Relaxed structures: amorphous Si88Sr12 oxynitride with 83% N

A learned potential made each cell by melting and quenching, and DFT then relaxed it at 0 K.

A cell of the glass, with its volume free (N46O10Si37Sr5), relaxed in r2SCAN+rVV10:
98
Lattice="10.478 0 0 0 10.478 0 0 0 10.478" pbc="T T T"
O 3.542 3.487 0.205
N 10.471 5.203 0.277
N 9.148 9.267 0.301
Si 8.734 2.617 0.368
O 8.117 6.675 0.444
O 3.642 10.35 0.647
N 7.784 1.254 0.728
Si 2.114 0.06 0.94
N 1.663 1.738 0.948
N 2.239 7.059 1.027
Sr 5.784 3.93 1.155
Si 8.764 7.953 1.27
Si 3.981 6.816 1.431
Si 8.433 10.32 1.421
Si 0.255 4.195 1.645
Sr 5.442 0.379 1.732
Si 2.69 2.914 1.651
O 4.926 8.137 1.818
N 9.517 3.048 1.947
Si 1.226 7.915 2.104
N 7.46 8.908 2.086
N 1.762 4.202 2.209
N 10.076 7.355 2.215
N 1.464 9.596 2.204
N 4.299 5.65 2.59
N 3.764 2.266 2.795
N 9.23 0.329 2.876
Si 6.233 8.027 2.884
O 6.757 6.5 3.099
Si 9.413 1.967 3.324
Si 5.544 5.545 3.744
N 6.285 4.032 3.75
N 1.504 7.691 3.849
Si 1.707 9.461 3.92
Si 10.303 7.091 3.966
O 0.337 2.248 4.125
O 10.457 5.404 4.111
Si 9.261 9.776 4.234
Si 3.691 1.446 4.261
Sr 2.533 5.241 4.327
N 3.181 10.225 4.254
N 5.586 8.387 4.383
N 8.114 2.223 4.524
N 9.044 8.071 4.541
N 5.369 0.801 4.659
Si 7.602 3.838 4.658
Si 4.665 9.674 4.914
N 0.399 10.033 4.895
Si 6.998 1.047 5.335
N 4.95 5.843 5.38
N 7.985 10.128 5.358
N 2.621 2.099 5.638
N 8.444 4.947 5.643
Si 0.857 2.179 5.663
Si 10.184 5.067 5.751
Si 8.193 8.497 6.028
Si 5.402 7.469 6.091
N 0.257 6.464 6.424
N 4.429 8.895 6.42
N 0.354 3.63 6.467
Si 0.286 9.957 6.608
N 7.003 7.569 6.692
N 0.003 1.201 6.898
N 6.618 1.468 6.966
Si 4.906 5.038 6.981
N 9.514 8.795 7.232
Si 3.148 2.181 7.319
Si 8.032 4.934 7.322
N 6.409 4.438 7.447
N 1.693 9.454 7.358
N 3.876 3.757 7.62
Si 3.405 9.506 7.585
N 4.706 6.538 7.716
N 3.948 0.702 7.775
Si 10.047 2.668 7.792
N 8.488 3.285 7.754
Si 10.09 7.167 7.794
Si 6.864 2.868 7.928
Si 5.582 0.81 8.238
N 8.837 6.013 8.439
N 2.014 2.51 8.646
Sr 8.588 0.109 8.85
O 6.2 10.008 8.941
Si 3.686 6.78 8.998
N 3.23 8.429 8.976
Si 1.552 8.909 9.011
O 5.933 2.208 9.146
Si 2.969 3.893 9.148
N 2.46 5.53 9.22
N 0.574 7.499 9.225
Sr 6.592 7.695 9.179
N 10.018 2.229 9.548
Si 1.114 1.566 9.814
N 1.238 10.318 9.895
Si 8.835 5.402 10.115
Si 1.286 6.263 10.233
N 7.937 4.035 10.398
O 4.62 6.465 10.392

A cell of the glass, with its volume free (N48O9Si38Sr5), relaxed in r2SCAN+rVV10:
100
Lattice="10.5437 0 0 0 10.5437 0 0 0 10.5437" pbc="T T T"
N 9.55 0.718 0.135
Si 1.407 5.446 0.108
N 6.719 0.043 0.208
N 1.32 2.278 0.159
N 2.976 4.564 0.228
N 7.249 4.592 0.233
N 9.954 8.733 0.277
Si 3.569 9.657 0.271
N 4.675 8.419 0.423
N 4.223 2.391 0.534
N 1.649 7.023 0.5
N 7.641 8.402 0.589
Si 6.122 9.091 0.94
N 7.82 2.377 1.252
O 0.591 4.611 1.308
Si 9.074 1.26 1.682
Si 0.973 3.041 1.705
Si 9.023 8.507 1.682
Si 7.295 3.933 1.801
Si 3.811 4.063 1.779
N 3.173 10.36 1.848
Si 3.452 1.548 1.874
N 8.777 10.217 2.405
N 2.557 2.929 2.45
N 10.239 2.277 2.583
N 9.344 7.165 2.585
N 4.858 1.328 2.706
N 5.698 3.892 2.735
O 3.869 5.5 2.663
N 5.936 9.431 2.655
N 8.371 4.486 3.003
Si 4.511 10.261 3.071
Sr 1.334 6.633 3.159
Si 7.317 10.28 3.329
Si 8.295 6.151 3.415
N 6.516 6.625 3.353
Si 5.278 5.476 3.62
Si 5.813 2.287 3.674
Si 9.583 3.504 3.788
N 7.068 1.231 4.021
N 0.236 4.576 4.233
O 7.692 9.156 4.488
Si 6.885 7.731 4.679
N 4.046 10.233 4.76
Sr 0.452 0.874 4.855
N 4.765 2.529 4.96
N 3.002 7.626 5.012
N 8.259 6.667 5.081
N 9.15 2.626 5.175
N 4.794 5.498 5.311
O 6.979 4.391 5.593
N 2.536 4.703 5.59
Si 4.17 1.114 5.741
Si 3.951 8.785 5.728
Si 0.851 4.619 5.777
Si 3.78 3.569 5.882
N 5.738 8.22 5.893
Si 3.253 6.238 5.95
N 2.723 1.964 6.141
Si 8.226 3.546 6.208
Sr 7.72 0.306 6.286
O 9.979 9.808 6.345
N 0.322 6.232 6.442
Si 9.108 6.353 6.492
Si 5.859 5.079 6.61
N 5.241 0.921 7.146
O 7.405 2.481 7.129
N 0.652 3.432 7.109
N 4.92 3.779 7.279
N 8.867 4.792 7.287
N 3.343 9.541 7.334
Si 6.579 7.773 7.38
Si 1.783 2.216 7.514
N 8.451 7.69 7.471
N 2.895 6.507 7.621
Si 9.621 8.96 7.654
Si 5.883 2.448 7.754
N 6.219 6.207 7.798
Si 1.247 6.63 7.85
Si 4.753 10.152 8.18
N 1.004 0.855 8.293
Si 10.154 4.158 8.267
N 0.646 8.35 8.333
O 5.974 9.01 8.305
Si 1.87 9.79 8.325
O 2.857 2.831 8.582
O 8.712 9.935 8.645
N 0.536 5.447 9.099
N 9.457 2.977 9.324
N 6.424 2.329 9.357
Sr 4.47 6.343 9.609
N 4.309 0.289 9.669
Si 0.036 1.606 9.703
Sr 8.515 6.425 9.902
N 2.123 9.478 9.973
Si 2.843 2.95 10.154
Si 7.815 3.066 10.153
Si 0.923 8.325 10.307
Si 8.418 9.926 10.297
Si 5.574 1.261 10.364

A cell of the glass, with its volume free (N46O10Si37Sr5), relaxed in r2SCAN+rVV10:
98
Lattice="10.6185 0 0 0 10.6185 0 0 0 10.6185" pbc="T T T"
N 7.68 10.156 0.007
N 2.207 3.415 0.123
N 5.512 5.752 0.103
N 1.592 7.455 0.519
O 7.526 3.616 0.553
Si 10.505 7.884 0.738
Si 6.023 4.305 0.857
N 1.135 1.146 1.134
N 5.018 2.962 1.102
N 10.2 3.882 1.066
N 7.112 7.722 1.091
O 10.48 9.475 1.109
Si 0.995 2.867 1.245
Si 3.244 8.159 1.194
Si 2.772 0.574 1.409
Si 8.749 3.063 1.562
Si 5.8 6.694 1.615
Si 7.682 0.106 1.726
N 9.021 1.303 1.68
N 9.548 6.864 1.804
Si 10.532 0.278 1.888
N 2.774 9.618 2.031
Sr 2.952 5.333 2.228
N 4.377 7.4 2.163
N 6.217 0.586 2.275
N 6.043 5.163 2.335
Si 9.812 5.201 2.283
Si 8.131 7.752 2.483
Si 5.325 1.946 2.591
N 3.583 1.537 2.71
N 8.416 9.476 2.761
N 8.528 4.169 2.9
N 1.184 2.855 2.982
N 0.437 5.407 3.408
N 0.391 10.301 3.5
Si 6.939 4.457 3.557
Si 1.932 9.299 3.559
N 7.175 7.188 3.694
N 1.904 7.642 3.678
Si 2.608 2.353 3.84
N 6.003 2.967 3.852
Sr 5.45 9.3 3.887
Si 9.603 9.463 4.008
Si 0.843 3.983 4.235
Si 0.644 6.834 4.388
N 2.658 4.048 4.56
N 9.914 7.87 4.573
O 2.807 9.801 4.869
N 6.768 4.989 5.168
Si 6.88 6.713 5.283
N 2.618 1.738 5.469
N 10.553 3.549 5.549
O 8.978 9.872 5.516
Si 6.168 3.353 5.578
N 5.109 0.412 5.672
Si 3.449 0.302 5.901
N 0.953 6.152 5.95
Sr 3.494 6.482 6.041
N 5.597 7.645 5.993
Si 3.047 3.304 6.102
Si 9.288 8.296 6.122
Sr 9.599 1.475 6.386
N 7.338 2.526 6.482
N 4.68 3.659 6.486
N 7.986 7.351 6.57
Si 0.497 4.575 6.73
Si 5.335 0.189 7.32
Si 6.58 8.101 7.31
N 10.471 8.318 7.335
N 2.014 3.934 7.366
Si 0.526 6.758 7.511
O 6.548 9.719 7.565
N 3.583 10.589 7.654
N 10.376 5.337 8.048
Si 6.92 2.448 8.071
Si 4.855 4.312 8.112
N 4.569 5.935 8.174
O 1.943 7.023 8.311
O 5.824 1.31 8.417
N 9.61 0.014 8.52
O 6.414 3.927 8.615
O 1.639 1.65 8.675
Si 10.418 9.215 8.803
Si 2.228 3.196 8.912
Si 2.551 0.291 9.018
N 3.941 3.213 9.037
N 6.617 7.656 9.041
O 8.148 2.064 9.127
Sr 8.346 5.454 9.258
N 1.496 9.513 9.252
Si 8.455 0.525 9.512
Si 5.069 6.835 9.471
Si 2.246 7.976 9.582
N 9.483 8.055 9.902
N 3.865 8.006 10.116
Si 7.673 8.42 10.243
N 3.487 0.821 10.482
Si 3.854 2.536 10.571

A cell of the glass, with its volume free (N48O9Si38Sr5), relaxed in r2SCAN+rVV10:
100
Lattice="10.5159 0 0 0 10.5159 0 0 0 10.5159" pbc="T T T"
O 1.385 7.81 0.041
N 3.252 1.451 0.128
O 9.19 10.146 0.093
O 5.564 2.761 0.231
Si 0.003 0.611 0.274
N 5.869 5.431 0.271
Si 9.422 3.836 0.413
N 3.552 6.635 0.425
Si 6.61 3.926 0.626
N 7.778 7.399 0.694
N 3.129 4.106 0.838
Si 4.562 1.734 1.029
N 10.183 2.232 0.956
Si 8.723 8.857 1.018
N 5.403 0.213 1.221
N 1.177 10.256 1.229
Sr 1.203 5.57 1.38
Si 1.167 8.565 1.568
N 9.211 4.96 1.759
N 10.049 8.046 1.799
Si 3.733 6.805 2.171
Si 6.872 7.726 2.165
N 7.561 9.352 2.151
N 6.854 3.767 2.315
Si 3.087 3.657 2.466
N 5.176 7.647 2.528
N 4.335 2.401 2.65
Si 9.43 6.619 2.59
Si 6.338 10.378 2.593
N 2.301 7.723 2.691
Si 0.108 2.199 2.813
N 1.582 3.057 3.108
Si 8.304 4.248 3.099
N 3.675 5.247 3.224
N 7.874 6.882 3.242
Si 5.836 2.823 3.326
N 9.223 2.916 3.516
N 6.78 1.32 3.583
O 0.017 6.117 3.612
N 10.066 0.761 3.825
N 5.724 9.601 4.041
Si 8.543 1.472 4.338
Si 5.092 8.045 4.304
N 1.743 9.756 4.428
Si 2.163 8.158 4.491
N 5.551 3.665 4.784
N 7.98 4.805 4.795
Si 4.603 5.174 4.757
Si 7.39 6.393 4.789
N 5.707 6.498 4.817
Sr 3.024 1.354 5.003
Si 6.301 0.291 5.095
Si 0.344 10.353 5.08
Sr 0.191 4.46 5.289
N 3.706 8.153 5.263
N 7.948 0.009 5.416
O 7.973 2.391 5.699
N 10.023 8.933 5.69
Si 7.004 3.713 5.769
N 1.526 7.037 5.81
N 7.907 7.401 6.008
Si 8.402 9.051 6.047
N 5.314 0.946 6.143
N 3.792 5.067 6.291
N 0.6 0.879 6.489
Si 0.369 7.894 6.761
Si 2.521 6.08 6.997
Si 3.757 8.649 6.968
O 5.407 8.65 7.04
N 6.398 3.98 7.37
N 3.165 10.275 7.394
Si 4.57 3.98 7.507
Si 4.525 0.947 7.605
Si 1.427 0.011 7.706
N 3.841 2.483 7.652
N 9.172 4.174 7.661
N 1.413 4.999 7.674
Si 8.281 7.266 7.687
Sr 8.768 1.331 7.751
N 9.934 6.857 7.799
O 0.946 8.973 7.842
N 7.977 9.032 7.836
N 3.13 7.394 8.079
Si 10.385 5.221 8.248
Si 6.318 9.212 8.271
Si 7.707 4.497 8.438
N 7.399 6.216 8.674
N 5.599 0.183 8.821
O 4.123 4.782 8.9
N 1.038 0.622 9.343
Sr 2.05 3.067 9.262
N 5.881 8.357 9.72
Si 2.888 7.758 9.796
O 10.483 4.68 9.931
N 7.933 3.715 10.051
Si 6.648 6.834 10.078
N 3.411 9.331 10.205
Si 5.062 9.821 10.268
Si 2.356 0.118 10.501
Si 4.183 5.107 10.496

A cell of the glass, with its volume free (N46O10Si37Sr5), relaxed in r2SCAN+rVV10:
98
Lattice="10.7754 0 0 0 10.7754 0 0 0 10.7754" pbc="T T T"
Si 4.468 5.928 0.06
O 10.357 9.469 0.239
N 4.193 1.389 0.356
N 6.174 5.739 0.383
Si 5.871 0.872 0.476
N 4.003 7.589 0.549
O 3.378 4.865 0.639
O 8.832 5.466 0.612
Si 2.595 1.175 0.947
O 5.648 9.935 0.869
N 1.741 2.628 1.066
N 0.218 6.873 1.115
N 9.511 2.654 1.368
Si 7.455 5.427 1.456
Si 10.771 8.558 1.529
N 7.014 1.309 1.569
Si 2.538 3.997 1.709
Si 0.248 2.824 1.918
N 1.657 8.865 1.944
Si 3.026 7.747 2.026
O 0.87 4.472 2.148
Si 8.013 2.496 2.166
O 7.236 3.984 2.177
N 2.572 0.648 2.604
Si 0.673 6.096 2.561
N 9.484 8.676 2.591
Sr 7.239 9.855 2.735
N 2.343 6.36 2.851
N 7.456 6.507 2.866
Si 2.436 9.798 3.122
N 3.345 3.84 3.203
N 3.8 8.742 3.261
N 0.433 2.141 3.541
Si 8.979 7.353 3.463
N 8.312 2.084 3.809
N 10.317 6.31 3.851
N 4.629 6.263 4.002
Si 1.734 1.151 4.063
Si 6.309 5.964 4.062
Si 3.08 5.353 4.151
O 5.477 2.349 4.326
Si 9.827 2.462 4.496
Si 4.046 3.01 4.521
N 1.65 10.25 4.614
Si 4.289 7.853 4.695
N 6.923 0.117 4.945
Si 6.974 1.787 4.905
O 8.426 8.006 4.869
N 1.505 5.032 5.138
N 9.573 4.022 5.219
Si 10.554 5.388 5.324
N 5.824 8.371 5.329
N 2.686 2.037 5.368
N 6.895 5.791 5.591
N 3.807 4.261 5.704
Si 7.191 7.423 5.84
Si 5.817 10.031 5.827
N 4.179 10.548 5.771
N 3.037 7.961 5.884
Si 2.656 9.594 5.912
N 9.955 1.696 6.027
Si 2.176 3.762 6.061
Sr 9.245 10.111 6.311
N 7.215 2.614 6.375
Si 8.766 3.135 6.525
Si 3.381 0.916 6.74
N 10.19 5.886 7.06
N 7.927 7.82 7.313
N 2.17 10.573 7.288
N 1.21 3.45 7.413
N 6.44 10.062 7.443
Si 10.753 2.151 7.496
Sr 5.622 4.101 7.506
N 9.52 3.334 8.049
Si 8.886 6.597 8.04
N 4.256 1.439 8.109
Si 10.771 4.555 8.185
Sr 2.512 7.159 8.306
Si 5.631 0.287 8.508
N 10.771 0.914 8.537
Si 7.353 8.992 8.465
O 7.566 5.662 8.64
O 0.673 9.056 8.767
Si 1.223 10.64 8.753
N 8.729 9.827 8.895
N 4.714 5.952 9.128
N 4.441 9.926 9.32
Si 6.356 6.387 9.54
N 9.55 7.254 9.491
Si 9.942 8.911 9.541
Si 3.662 0.645 9.655
N 6.472 1.055 9.683
N 0.391 5.089 9.687
N 6.422 8.115 9.658
Sr 8.852 1.424 10.027
N 2.089 0.353 10.19
Si 5.085 8.865 10.523
Si 10.169 6.067 10.606

A cell of the glass, with its volume free (N48O10Si38Sr6), relaxed in r2SCAN+rVV10:
102
Lattice="10.7326 0 0 0 10.7326 0 0 0 10.7326" pbc="T T T"
Si 4.555 8.607 0.033
N 4.311 2.74 0.139
Si 5.264 5.736 0.056
O 0.445 7.851 0.264
N 2.944 8.057 0.255
Si 6.018 2.362 0.429
N 8.683 0.948 0.539
Si 7.916 10.135 0.487
Si 9.648 7.851 0.612
N 5.481 7.309 0.688
O 9.483 9.49 0.655
N 8.971 5.064 0.835
O 6.009 0.771 0.916
Si 10.251 0.33 0.951
Si 3.478 4.137 0.95
Sr 2.722 1.109 1.379
N 1.969 3.607 1.424
N 4.356 9.656 1.493
N 6.829 3.204 1.72
N 7.158 9.374 1.781
N 9.942 2.957 1.936
Si 8.408 3.803 1.895
N 4.86 5.019 1.854
Si 3.029 8.527 1.91
Si 5.798 10.382 2.106
N 9.151 7.491 2.229
Si 5.193 6.715 2.291
Si 9.564 5.827 2.362
Si 0.718 3.915 2.542
N 0.192 0.461 2.605
N 0.421 5.553 2.746
N 1.716 8.991 2.751
N 4.458 2.503 2.928
Si 5.603 3.705 2.86
O 3.846 7.422 2.879
Si 7.731 8.216 2.942
Si 10.119 1.86 3.243
N 8.476 4.864 3.281
N 6.54 6.96 3.303
Si 1.435 10.358 3.608
O 8.603 1.291 3.651
N 5.938 0.089 3.753
Si 4.635 1.273 4.025
N 0.567 2.883 4.006
N 3.056 0.397 4.119
Si 7.339 5.611 4.289
N 6.138 4.349 4.363
Sr 1.087 7.219 4.425
N 7.964 9.077 4.444
Si 7.99 0.075 4.586
Sr 4.94 8.658 5.106
N 1.033 10.252 5.297
O 3.333 6.904 5.425
N 5.225 1.839 5.528
Si 1.008 3.248 5.621
N 7.957 6.433 5.603
Si 2.441 0.472 5.762
Si 5.714 3.501 5.827
N 9.035 0.312 5.987
N 1.52 4.841 5.999
Si 8.214 8.073 6.001
N 2.202 2.114 6.213
N 4.16 4.222 6.199
Si 3.078 5.545 6.219
N 9.894 8.313 6.369
Si 10.399 9.91 6.371
O 10.387 2.839 6.504
N 3.69 10.476 6.82
Si 5 0.984 6.96
N 6.877 3.67 6.996
Si 9.756 1.446 7.122
Si 3.26 3.092 7.138
N 6.97 8.409 7.181
Sr 10.21 5.9 7.294
O 6.28 0.184 7.46
Sr 6.114 6.028 7.537
N 0.152 0.236 7.719
O 3.496 6.016 7.807
N 4.491 2.204 7.976
Si 6.507 9.539 8.331
N 8.864 1.984 8.418
Si 7.706 3.381 8.408
Si 3.397 9.937 8.507
N 2.505 3.551 8.704
N 8.798 4.659 8.843
N 1.864 9.133 8.826
Si 2.675 5.286 9.041
Si 1.168 0.026 9.128
N 4.879 9.191 9.145
N 1.285 6.187 9.223
N 2.848 0.667 9.323
Si 3.565 2.262 9.369
Si 8.038 1.169 9.641
N 7.517 10.198 9.573
N 6.89 2.423 9.724
N 6.541 5.332 9.887
Si 1.642 7.713 9.9
Sr 0.021 3.484 10.113
Si 8.2 5.585 10.125
O 8.701 7.218 10.177
N 3.674 5.305 10.416
N 0.621 0.694 10.552
